Relaxed structures from a DFT study of an O vacancy in a stack of monoclinic HfO2(001) between Ti3AlC(001) electrodes

They can include metastable forms and reference structures, such as a clean host or a free molecule. Learned potentials proposed many of the starting structures, and made any amorphous part.

A periodic cell (Al24C16Hf60O119Ti56, net moment 0.3 μB), relaxed in r2SCAN:
275
Lattice="11.465 0 0 0.1213 11.555 0 -0.1703 -0.0264 27.0617" pbc="T T T"
Al 5.27 0.036 0.013
Ti 5.625 3.119 0.004
Ti 2.599 6.075 0.041
Al 8.382 8.84 0.019
Al 11.008 0.034 0.053
Al 8.291 3.094 0.227
Al 5.446 5.794 0.212
Al 2.549 8.813 0.176
Ti 1.079 1.585 1.83
Ti 6.878 10.223 1.838
Ti 3.912 1.579 1.861
Ti 1.115 4.428 1.885
Ti 9.728 7.318 1.937
C 2.466 0.123 1.965
C 8.211 0.11 2.031
Ti 6.757 1.527 2.019
C 11.113 2.999 2.049
Ti 3.93 4.409 2.032
Ti 6.91 7.37 1.988
C 5.436 8.768 1.995
C 11.174 8.775 2.019
Ti 4.044 10.243 2.014
Ti 9.721 10.197 1.977
Ti 9.675 1.543 2.053
C 5.38 3.001 2.096
Ti 9.741 4.485 2.133
C 2.544 5.884 2.11
C 8.286 5.889 2.079
Ti 1.079 7.284 2.054
Ti 4.012 7.307 2.129
Ti 1.135 10.237 2.072
Ti 6.833 4.457 2.231
Ti 8.13 0.028 4.109
Al 5.342 0.108 4.119
Al 11.077 0.13 4.09
Ti 2.532 0.223 4.072
Al 2.514 2.994 4.134
Ti 11.231 3.041 4.146
Ti 11.088 8.702 4.117
Al 2.58 8.767 4.115
Ti 5.536 8.849 4.105
Al 8.302 8.773 4.127
Ti 5.289 2.912 4.183
Al 8.258 2.979 4.166
Ti 2.469 5.776 4.185
Al 5.411 5.893 4.182
Al 11.147 5.883 4.177
Ti 8.339 5.981 4.216
Ti 1.139 10.228 6.049
Ti 9.676 1.53 6.147
C 2.48 0.111 6.169
C 8.216 0.1 6.194
C 11.107 2.995 6.245
Ti 6.846 4.429 6.207
Ti 3.997 7.332 6.173
C 5.443 8.777 6.187
C 11.166 8.772 6.223
Ti 9.716 10.18 6.186
Ti 4.07 10.27 6.204
Ti 6.741 1.476 6.293
Ti 1.105 1.594 6.282
C 5.396 2.984 6.287
Ti 3.931 4.409 6.289
Ti 9.74 4.483 6.271
C 2.546 5.892 6.293
Ti 1.074 7.287 6.286
Ti 6.904 7.368 6.309
Ti 3.925 1.549 6.387
C 8.272 5.892 6.387
Ti 9.706 7.351 6.417
Ti 6.896 10.203 6.375
Ti 1.11 4.427 6.452
Al 2.572 8.879 8.03
Al 11.046 0.037 8.086
Al 8.284 2.923 8.074
Al 5.407 5.858 8.135
Al 5.307 0.066 8.338
Ti 8.286 0.177 8.306
Al 2.592 3.056 8.307
Al 11.103 5.863 8.266
Ti 5.38 8.613 8.274
Ti 11.328 8.959 8.346
Ti 2.396 11.542 8.277
Ti 11.105 2.754 8.38
Ti 5.342 3.188 8.371
Ti 2.652 6.154 8.442
Al 8.412 8.932 8.439
Ti 8.29 5.517 8.554
O 3.579 3.19 9.919
O 2.475 0.707 10.029
O 10.315 5.856 9.955
O 8.031 0.914 10.167
O 5.68 8.245 10.157
O 0.242 2.378 10.338
O 11.296 8.603 10.268
O 5.285 11.488 10.295
O 7.599 4.834 10.531
O 2.573 6.736 10.463
Hf 6.405 6.433 10.899
Hf 1.82 8.544 10.881
Hf 10.936 4.127 10.96
Hf 4.051 1.53 11.054
Hf 7.767 2.838 11.099
Hf 8.826 10.916 11.119
Hf 0.837 0.645 11.235
Hf 3.196 4.932 11.198
Hf 10.132 7.376 11.346
Hf 5.426 9.797 11.363
O 5.817 2.541 11.459
O 8.115 7.265 11.639
O 10.391 0.106 11.73
O 1.222 4.691 11.7
O 3.495 9.448 11.684
O 5.084 5.364 12.09
O 9.614 3.096 12.155
O 7.282 10.08 12.262
O 2.719 0.759 12.447
O 0.547 7.613 12.41
O 1.241 10.167 12.464
O 3.531 3.164 12.55
O 10.39 5.595 12.577
O 8.098 0.906 12.66
O 5.844 7.834 12.652
O 9.691 8.811 12.864
O 0.471 1.67 13.041
O 7.382 3.837 13.061
O 2.864 6.064 13.127
Hf 5.409 3.554 13.431
Hf 9.954 1.237 13.523
Hf 0.867 5.835 13.545
Hf 7.706 8.192 13.499
Hf 3.08 10.464 13.51
Hf 9.08 4.549 13.883
Hf 4.53 6.849 13.917
Hf 11.47 9.18 13.889
Hf 6.856 11.499 13.902
Hf 2.224 2.227 13.974
O 5.764 1.707 14.205
O 1.289 4.009 14.328
O 8.227 6.396 14.275
O 3.589 8.639 14.287
O 10.586 11.013 14.336
O 10.002 2.887 14.845
O 5.456 5.155 14.826
O 0.912 7.471 14.939
O 7.785 9.816 14.862
O 3.107 0.507 14.956
O 8.483 0.809 15.199
O 3.896 3.112 15.17
O 10.817 5.425 15.175
O 6.267 7.736 15.203
O 1.647 10.03 15.169
O 8.067 4.262 15.713
O 10.337 8.814 15.65
O 5.856 11.193 15.734
O 1.146 1.905 15.775
O 3.565 6.573 15.807
Hf 4.77 1.423 16.122
Hf 0.23 3.74 16.133
Hf 7.148 6.06 16.131
Hf 2.576 8.346 16.147
Hf 9.477 10.668 16.115
Hf 8.535 2.443 16.524
Hf 3.975 4.728 16.547
Hf 10.884 7.056 16.546
Hf 6.312 9.37 16.544
Hf 1.633 0.096 16.58
O 6.519 2.156 16.875
O 1.968 4.471 16.904
O 4.308 9.101 16.908
O 8.876 6.713 16.962
O 11.214 11.306 16.954
O 3.537 0.397 17.541
O 10.417 2.706 17.471
O 5.873 5.031 17.502
O 1.312 7.324 17.536
O 8.209 9.644 17.509
O 8.821 0.558 17.777
O 4.252 2.853 17.769
O 11.171 5.181 17.8
O 6.612 7.493 17.807
O 2.056 9.785 17.831
O 8.158 3.495 18.347
O 1.263 1.104 18.404
O 3.62 5.692 18.438
O 10.511 8.127 18.351
O 5.946 10.366 18.395
Hf 10.712 0.826 18.743
Hf 6.154 3.153 18.725
Hf 1.606 5.449 18.766
Hf 8.504 7.784 18.776
Hf 3.951 10.074 18.783
Hf 3.006 1.814 19.18
Hf 9.88 4.179 19.157
Hf 5.351 6.47 19.191
Hf 0.773 8.757 19.202
Hf 7.688 11.085 19.17
O 6.636 1.345 19.526
O 2.003 3.582 19.503
O 4.359 8.24 19.545
O 11.363 10.59 19.62
O 9.058 6.033 19.671
O 10.765 2.499 20.039
O 3.9 0.137 20.145
O 1.672 7.081 20.135
O 6.275 4.774 20.156
O 8.58 9.408 20.151
O 4.69 2.738 20.344
O 9.255 0.404 20.367
O 0.14 5.026 20.447
O 7.023 7.352 20.416
O 2.464 9.642 20.538
O 8.791 3.85 20.948
O 11.144 8.412 21.007
O 6.638 10.799 20.998
O 1.965 1.482 21.072
O 4.365 6.176 21.059
Hf 5.533 1.01 21.333
Hf 1.003 3.305 21.34
Hf 7.924 5.658 21.439
Hf 3.404 7.946 21.439
Hf 10.295 10.288 21.403
Hf 9.24 2.046 21.718
Hf 4.855 4.326 21.793
Hf 0.234 6.64 21.822
Hf 7.105 8.996 21.829
Hf 2.468 11.227 21.921
O 2.802 3.951 22.113
O 7.282 1.633 22.224
O 5.094 8.732 22.213
O 0.514 10.896 22.381
O 11.134 2.279 22.509
O 9.731 5.964 22.502
O 2.105 6.859 22.671
O 4.242 0.034 22.781
O 6.682 4.64 22.828
O 9.066 9.226 22.761
O 9.561 0.23 22.942
O 5.032 2.455 22.89
O 7.428 7.197 22.972
O 0.538 4.727 23.134
O 2.846 9.339 23.293
O 8.858 3.144 23.572
O 11.324 7.764 23.609
O 4.434 5.312 23.667
O 6.78 10.082 23.67
O 1.939 0.717 23.864
Hf 2.483 4.878 23.926
Hf -0.067 0.85 23.974
Hf 6.974 2.538 24.084
Hf 9.314 7.38 24.055
Hf 4.801 9.787 24.114
Hf 3.774 1.588 24.322
Hf 10.302 4.302 24.286
Hf 6.138 6.175 24.429
Hf 8.646 10.673 24.375
Hf 1.614 8.144 24.5
O 5.337 7.98 24.874
O 7.619 0.815 24.962
O 2.652 3.207 25.022
O 8.179 5.961 25.011
O 11.129 2.603 25.055
O 2.248 6.396 25.177
O 5.353 2.378 25.307
O 10.564 11.239 25.314
O 9.034 8.858 25.414
O 4.296 11.457 25.414
Ti 5.175 8.494 26.909
Ti 2.529 11.436 26.933
Ti 7.914 0.371 26.991
Al 2.412 3.035 26.951
Ti 10.874 3.025 26.963
Ti 7.997 5.683 26.98
Al 10.894 5.818 26.957
Ti 11.04 8.721 26.982

A periodic cell (Al24C16Hf60O119Ti56, net moment 0.4 μB), relaxed in r2SCAN:
275
Lattice="11.465 0 0 0.1213 11.555 0 -0.1703 -0.0264 27.0617" pbc="T T T"
Al 5.265 0.032 0.013
Ti 5.62 3.117 0.004
Ti 2.593 6.071 0.042
Al 8.377 8.837 0.019
Al 11.002 0.03 0.053
Al 8.286 3.091 0.228
Al 5.439 5.791 0.212
Al 2.544 8.809 0.177
Ti 1.073 1.582 1.83
Ti 6.872 10.219 1.839
Ti 3.906 1.576 1.862
Ti 1.11 4.424 1.886
Ti 9.722 7.315 1.938
C 2.46 0.12 1.965
C 8.206 0.107 2.031
Ti 6.751 1.523 2.019
Ti 3.924 4.406 2.033
Ti 6.905 7.366 1.988
C 5.43 8.764 1.995
C 11.168 8.772 2.021
Ti 4.039 10.24 2.015
Ti 9.716 10.194 1.978
Ti 9.67 1.54 2.053
C 5.374 2.998 2.096
C 11.107 2.996 2.05
Ti 9.735 4.481 2.134
C 2.538 5.88 2.111
C 8.28 5.886 2.081
Ti 1.073 7.28 2.055
Ti 4.006 7.303 2.13
Ti 1.129 10.234 2.073
Ti 6.827 4.453 2.232
Ti 8.124 0.025 4.109
Al 5.336 0.104 4.119
Al 11.071 0.126 4.091
Ti 2.526 0.219 4.072
Al 2.508 2.991 4.135
Ti 11.225 3.037 4.147
Ti 11.082 8.697 4.118
Al 2.574 8.763 4.116
Ti 5.53 8.845 4.106
Al 8.296 8.769 4.127
Ti 5.283 2.909 4.183
Al 8.252 2.975 4.167
Ti 2.463 5.773 4.186
Al 5.404 5.889 4.183
Al 11.141 5.88 4.178
Ti 8.333 5.977 4.218
Ti 1.133 10.224 6.049
Ti 9.671 1.526 6.148
C 2.474 0.107 6.169
C 8.21 0.097 6.193
C 11.101 2.991 6.246
Ti 6.84 4.425 6.207
Ti 3.991 7.328 6.175
C 5.436 8.773 6.187
C 11.16 8.768 6.224
Ti 9.711 10.177 6.186
Ti 4.064 10.266 6.203
Ti 6.734 1.472 6.292
Ti 1.099 1.589 6.284
C 5.39 2.98 6.285
Ti 3.926 4.406 6.289
Ti 9.734 4.479 6.272
C 2.54 5.888 6.294
Ti 1.067 7.283 6.288
Ti 6.897 7.362 6.311
Ti 3.917 1.546 6.387
C 8.266 5.888 6.389
Ti 9.7 7.347 6.419
Ti 6.89 10.199 6.372
Ti 1.105 4.423 6.454
Al 2.566 8.876 8.03
Al 11.04 0.033 8.087
Al 8.277 2.916 8.073
Al 5.401 5.853 8.139
Al 5.302 0.063 8.335
Ti 8.281 0.17 8.305
Al 2.587 3.054 8.308
Al 11.097 5.858 8.267
Ti 5.374 8.61 8.273
Ti 11.321 8.955 8.347
Ti 2.391 11.539 8.278
Ti 11.099 2.75 8.38
Ti 5.339 3.18 8.369
Ti 2.646 6.151 8.442
Al 8.404 8.93 8.434
Ti 8.282 5.507 8.556
O 3.572 3.188 9.921
O 2.472 0.703 10.03
O 10.316 5.854 9.958
O 8.029 0.92 10.163
O 5.676 8.245 10.156
O 0.238 2.375 10.339
O 11.29 8.6 10.271
O 5.281 11.486 10.296
O 7.6 4.838 10.538
O 2.566 6.734 10.463
Hf 6.4 6.434 10.9
Hf 1.816 8.543 10.881
Hf 10.934 4.124 10.962
Hf 4.047 1.528 11.055
Hf 7.763 2.842 11.1
Hf 8.819 10.923 11.12
Hf 0.833 0.642 11.236
Hf 3.193 4.931 11.198
Hf 10.129 7.372 11.349
Hf 5.422 9.796 11.364
O 5.813 2.542 11.459
O 8.112 7.272 11.634
O 10.386 0.104 11.732
O 1.219 4.688 11.702
O 3.491 9.446 11.684
O 5.081 5.363 12.092
O 9.61 3.096 12.157
O 7.278 10.08 12.263
O 2.715 0.757 12.448
O 0.544 7.611 12.412
O 1.237 10.166 12.465
O 3.527 3.162 12.551
O 10.388 5.593 12.579
O 8.094 0.905 12.659
O 5.841 7.832 12.652
O 9.688 8.808 12.868
O 0.466 1.668 13.042
O 7.378 3.835 13.064
O 2.861 6.062 13.128
Hf 5.405 3.552 13.432
Hf 9.951 1.236 13.524
Hf 0.864 5.833 13.546
Hf 7.704 8.192 13.499
Hf 3.076 10.462 13.51
Hf 9.077 4.548 13.884
Hf 4.527 6.847 13.918
Hf 11.466 9.178 13.89
Hf 6.852 11.497 13.903
Hf 2.22 2.225 13.975
O 5.76 1.705 14.206
O 1.285 4.007 14.329
O 8.222 6.394 14.273
O 3.585 8.637 14.288
O 10.582 11.011 14.337
O 9.999 2.884 14.846
O 5.452 5.153 14.828
O 0.908 7.469 14.941
O 7.781 9.814 14.862
O 3.103 0.505 14.957
O 8.479 0.807 15.199
O 3.892 3.11 15.171
O 10.813 5.423 15.176
O 6.263 7.735 15.204
O 1.643 10.029 15.17
O 8.064 4.261 15.715
O 10.334 8.813 15.653
O 5.853 11.192 15.735
O 1.143 1.903 15.776
O 3.562 6.572 15.808
Hf 4.766 1.421 16.123
Hf 0.226 3.738 16.134
Hf 7.143 6.058 16.131
Hf 2.572 8.344 16.148
Hf 9.473 10.666 16.116
Hf 8.532 2.441 16.525
Hf 3.971 4.726 16.548
Hf 10.88 7.054 16.547
Hf 6.308 9.368 16.545
Hf 1.629 0.094 16.581
O 6.515 2.154 16.875
O 1.964 4.469 16.905
O 4.304 9.099 16.909
O 8.872 6.712 16.961
O 11.211 11.304 16.955
O 3.533 0.395 17.543
O 10.413 2.704 17.472
O 5.869 5.029 17.502
O 1.308 7.322 17.537
O 8.205 9.642 17.509
O 8.817 0.556 17.778
O 4.248 2.851 17.769
O 11.166 5.179 17.8
O 6.608 7.491 17.807
O 2.052 9.783 17.831
O 8.154 3.492 18.348
O 1.259 1.102 18.405
O 3.616 5.689 18.439
O 10.507 8.124 18.352
O 5.942 10.363 18.395
Hf 10.708 0.824 18.744
Hf 6.15 3.15 18.726
Hf 1.602 5.447 18.767
Hf 8.5 7.781 18.777
Hf 3.947 10.072 18.784
Hf 3.002 1.812 19.181
Hf 9.876 4.177 19.158
Hf 5.347 6.468 19.192
Hf 0.77 8.754 19.203
Hf 7.684 11.082 19.171
O 6.631 1.342 19.527
O 1.999 3.579 19.504
O 4.354 8.237 19.546
O 11.358 10.587 19.62
O 9.053 6.03 19.671
O 10.761 2.496 20.04
O 3.896 0.134 20.146
O 1.668 7.078 20.136
O 6.271 4.771 20.157
O 8.576 9.405 20.151
O 4.685 2.735 20.344
O 9.251 0.402 20.368
O 0.135 5.024 20.447
O 7.019 7.349 20.416
O 2.46 9.639 20.538
O 8.786 3.848 20.948
O 11.14 8.41 21.008
O 6.634 10.797 20.998
O 1.961 1.479 21.073
O 4.362 6.174 21.059
Hf 5.53 1.008 21.334
Hf 0.999 3.302 21.341
Hf 7.919 5.656 21.439
Hf 3.399 7.943 21.439
Hf 10.29 10.285 21.404
Hf 9.235 2.044 21.719
Hf 4.851 4.323 21.794
Hf 0.229 6.638 21.823
Hf 7.101 8.994 21.83
Hf 2.465 11.224 21.921
O 2.797 3.949 22.113
O 7.277 1.631 22.224
O 5.09 8.73 22.213
O 0.51 10.892 22.381
O 11.13 2.276 22.51
O 9.727 5.962 22.502
O 2.101 6.857 22.672
O 4.238 0.031 22.781
O 6.678 4.637 22.828
O 9.062 9.223 22.762
O 9.557 0.227 22.943
O 5.028 2.452 22.89
O 7.423 7.194 22.972
O 0.534 4.724 23.134
O 2.842 9.336 23.293
O 8.854 3.141 23.573
O 11.32 7.761 23.61
O 4.429 5.309 23.667
O 6.776 10.079 23.67
O 1.935 0.714 23.864
Hf 2.479 4.875 23.927
Hf -0.072 0.846 23.974
Hf 6.97 2.535 24.085
Hf 9.309 7.376 24.055
Hf 4.797 9.785 24.115
Hf 3.769 1.585 24.322
Hf 10.3 4.297 24.287
Hf 6.132 6.173 24.43
Hf 8.641 10.67 24.376
Hf 1.61 8.142 24.501
O 5.332 7.978 24.874
O 7.614 0.812 24.962
O 2.647 3.203 25.022
O 8.171 5.962 25.014
O 11.126 2.597 25.056
O 2.242 6.393 25.178
O 5.348 2.376 25.307
O 10.56 11.235 25.314
O 9.03 8.855 25.415
O 4.292 11.454 25.414
Ti 5.169 8.491 26.91
Ti 2.523 11.432 26.933
Ti 7.908 0.369 26.991
Al 2.406 3.031 26.952
Ti 10.869 3.02 26.964
Ti 7.99 5.68 26.982
Al 10.887 5.814 26.958
Ti 11.035 8.717 26.983

A periodic cell (Al24C16Hf60O120Ti56, net moment 3.4 μB), relaxed in HSE06:
276
Lattice="11.465 0 0 0.1213 11.555 0 -0.1703 -0.0264 27.0617" pbc="T T T"
Al 5.244 0.052 0.028
Ti 5.612 3.131 0.009
Al 8.385 8.831 0.032
Al 10.983 0.022 0.064
Ti 2.577 6.077 0.059
Al 8.269 3.109 0.231
Al 5.407 5.799 0.234
Al 2.525 8.809 0.196
Ti 1.054 1.582 1.837
Ti 6.856 10.223 1.816
Ti 3.884 1.577 1.859
Ti 1.091 4.423 1.885
Ti 9.707 7.317 1.942
C 2.44 0.124 1.988
C 8.189 0.111 2.036
Ti 6.731 1.521 2.009
Ti 9.646 1.546 2.047
Ti 3.901 4.408 2.04
Ti 6.888 7.378 1.991
C 5.409 8.772 2.009
C 11.147 8.778 2.049
Ti 9.696 10.2 1.986
Ti 4.029 10.255 2.012
C 5.357 3.001 2.079
C 11.088 2.995 2.057
Ti 9.719 4.485 2.126
C 2.517 5.883 2.107
C 8.26 5.892 2.097
Ti 1.049 7.279 2.058
Ti 3.98 7.313 2.136
Ti 1.117 10.237 2.082
Ti 6.805 4.459 2.231
Ti 8.096 0.021 4.098
Al 5.319 0.105 4.109
Al 11.053 0.132 4.089
Ti 2.519 0.225 4.074
Ti 5.244 2.9 4.147
Al 2.482 2.99 4.123
Ti 11.212 3.055 4.141
Ti 11.056 8.692 4.129
Al 2.556 8.766 4.113
Al 8.273 8.773 4.124
Ti 5.52 8.862 4.102
Al 8.238 2.977 4.15
Ti 2.421 5.764 4.168
Al 5.384 5.9 4.165
Al 11.117 5.881 4.173
Ti 8.328 5.99 4.214
Ti 1.118 10.219 6.038
Ti 9.654 1.528 6.138
Ti 3.973 7.329 6.148
C 2.455 0.108 6.16
C 8.191 0.099 6.174
C 5.372 2.981 6.21
C 11.079 2.995 6.226
Ti 6.817 4.426 6.162
C 5.414 8.774 6.173
C 11.135 8.765 6.226
Ti 9.696 10.184 6.165
Ti 4.048 10.269 6.191
Ti 6.711 1.473 6.258
Ti 1.084 1.599 6.269
Ti 3.896 4.4 6.255
Ti 9.718 4.486 6.282
C 2.522 5.887 6.264
Ti 1.044 7.279 6.276
Ti 6.868 7.358 6.3
Ti 6.864 10.206 6.349
Ti 3.901 1.547 6.373
C 8.241 5.891 6.36
Ti 9.679 7.342 6.435
Ti 1.081 4.428 6.46
Al 8.241 2.899 8.035
Al 2.548 8.881 8.001
Al 11.032 0.029 8.055
Al 5.367 5.832 8.127
Ti 5.357 8.592 8.242
Ti 2.255 -0.009 8.256
Al 5.298 0.074 8.336
Ti 8.276 0.163 8.268
Al 2.591 3.066 8.277
Ti 5.361 3.094 8.297
Al 11.078 5.865 8.258
Ti 11.311 8.958 8.335
Ti 11.092 2.751 8.355
Ti 2.615 6.149 8.41
Al 8.378 8.946 8.383
Ti 8.218 5.491 8.512
O 3.525 3.237 9.924
O 2.462 0.708 9.998
O 10.417 5.844 9.989
O 8.068 0.974 10.126
O 5.759 8.289 10.105
O 0.224 2.356 10.304
O 11.272 8.598 10.263
O 5.277 11.454 10.292
O 2.538 6.718 10.428
O 7.61 4.856 10.521
Hf 6.42 6.448 10.871
Hf 1.812 8.534 10.867
Hf 4.074 1.573 10.96
Hf 10.972 4.106 10.966
Hf 7.739 2.872 11.084
Hf 8.825 10.976 11.086
Hf 0.857 0.635 11.229
Hf 3.217 4.954 11.208
Hf 10.16 7.347 11.361
Hf 5.442 9.767 11.379
O 5.827 2.483 11.568
O 8.143 7.282 11.614
O 10.406 0.098 11.731
O 1.248 4.671 11.718
O 3.497 9.388 11.675
O 9.606 3.102 12.134
O 5.106 5.383 12.081
O 7.365 10.05 12.235
O 2.754 0.771 12.413
O 0.577 7.608 12.405
O 3.552 3.184 12.548
O 1.255 10.172 12.467
O 8.121 0.895 12.648
O 10.424 5.574 12.592
O 5.861 7.851 12.632
O 9.731 8.73 12.926
O 0.49 1.675 13.021
O 7.39 3.863 13.05
O 2.887 6.069 13.117
O 5.115 10.828 13.165
Hf 5.424 3.537 13.447
Hf 9.976 1.236 13.51
Hf 0.892 5.831 13.55
Hf 7.739 8.198 13.486
Hf 3.093 10.467 13.512
Hf 9.087 4.548 13.883
Hf 4.552 6.856 13.917
Hf 0.024 9.18 13.9
Hf 6.905 11.509 13.942
Hf 2.251 2.229 13.958
O 5.828 1.733 14.276
O 1.314 4.01 14.337
O 8.234 6.391 14.272
O 3.593 8.631 14.293
O 10.592 11.01 14.337
O 10.008 2.882 14.839
O 5.465 5.165 14.834
O 0.923 7.475 14.942
O 7.805 9.809 14.872
O 3.113 0.52 14.961
O 8.493 0.803 15.194
O 3.915 3.11 15.172
O 10.843 5.421 15.182
O 6.283 7.742 15.195
O 1.678 10.038 15.161
O 8.081 4.261 15.713
O 10.378 8.828 15.679
O 1.155 1.903 15.758
O 3.575 6.571 15.8
O 5.918 11.211 15.803
Hf 4.797 1.422 16.137
Hf 0.249 3.733 16.131
Hf 7.159 6.06 16.123
Hf 2.593 8.342 16.145
Hf 9.498 10.663 16.123
Hf 8.545 2.444 16.531
Hf 1.647 0.106 16.581
Hf 3.987 4.729 16.551
Hf 10.897 7.051 16.555
Hf 6.329 9.366 16.562
O 6.539 2.165 16.905
O 1.981 4.466 16.915
O 4.322 9.104 16.915
O 8.888 6.719 16.963
O 11.231 11.32 16.956
O 10.426 2.71 17.475
O 5.883 5.034 17.508
O 1.323 7.325 17.541
O 8.225 9.646 17.522
O 3.545 0.398 17.552
O 8.841 0.556 17.778
O 4.272 2.852 17.777
O 11.189 5.178 17.806
O 6.63 7.488 17.806
O 2.069 9.782 17.829
O 1.277 1.116 18.399
O 8.176 3.497 18.351
O 3.633 5.697 18.433
O 10.525 8.114 18.362
O 5.961 10.345 18.419
Hf 10.729 0.832 18.743
Hf 6.174 3.157 18.734
Hf 1.622 5.453 18.767
Hf 8.519 7.782 18.778
Hf 3.964 10.076 18.785
Hf 3.02 1.819 19.188
Hf 9.895 4.184 19.167
Hf 5.363 6.473 19.197
Hf 0.786 8.759 19.206
Hf 7.7 11.09 19.18
O 6.65 1.346 19.542
O 2.021 3.588 19.516
O 4.365 8.237 19.552
O 11.367 10.587 19.617
O 9.066 6.03 19.679
O 10.775 2.499 20.053
O 1.678 7.083 20.145
O 3.904 0.141 20.155
O 6.282 4.778 20.167
O 8.589 9.409 20.16
O 9.269 0.406 20.369
O 4.708 2.734 20.354
O 7.038 7.352 20.414
O 0.154 5.028 20.452
O 2.48 9.64 20.54
O 8.803 3.852 20.955
O 11.158 8.415 21.013
O 6.657 10.805 21.007
O 1.966 1.483 21.07
O 4.373 6.175 21.057
Hf 5.55 1.012 21.345
Hf 1.019 3.308 21.34
Hf 7.932 5.659 21.445
Hf 3.413 7.941 21.437
Hf 10.298 10.281 21.397
Hf 9.239 2.047 21.726
Hf 4.865 4.324 21.805
Hf 0.234 6.642 21.833
Hf 7.114 8.997 21.837
Hf 2.483 11.231 21.919
O 2.817 3.945 22.125
O 7.289 1.644 22.242
O 5.1 8.737 22.22
O 0.523 10.9 22.368
O 11.128 2.316 22.545
O 9.736 5.975 22.517
O 2.108 6.869 22.684
O 4.25 0.038 22.786
O 6.684 4.657 22.843
O 9.071 9.233 22.773
O 9.573 0.227 22.938
O 5.044 2.455 22.909
O 7.44 7.195 22.965
O 0.57 4.729 23.117
O 2.854 9.338 23.302
O 8.865 3.142 23.584
O 11.33 7.759 23.627
O 4.434 5.327 23.66
O 6.788 10.082 23.67
O 1.95 0.715 23.845
Hf 2.501 4.885 23.932
Hf -0.058 0.817 23.955
Hf 6.978 2.544 24.114
Hf 9.313 7.371 24.082
Hf 4.811 9.798 24.111
Hf 3.773 1.587 24.343
Hf 10.384 4.201 24.27
Hf 6.123 6.206 24.441
Hf 8.659 10.675 24.384
Hf 1.618 8.14 24.503
O 5.318 8.002 24.896
O 7.625 0.81 24.977
O 2.653 3.214 25.021
O 11.16 2.534 25.092
O 8.088 6.106 25.103
O 2.233 6.391 25.199
O 5.352 2.374 25.324
O 10.584 11.222 25.303
O 9.014 8.874 25.413
O 4.304 11.447 25.41
Al 10.849 5.795 26.94
Ti 5.154 8.513 26.931
Ti 7.888 0.378 27.006
Al 2.393 3.031 26.963
Ti 10.865 3.007 26.981
Ti 7.935 5.701 27.023
Ti 11.052 8.717 27.03
Ti 2.501 11.453 26.95
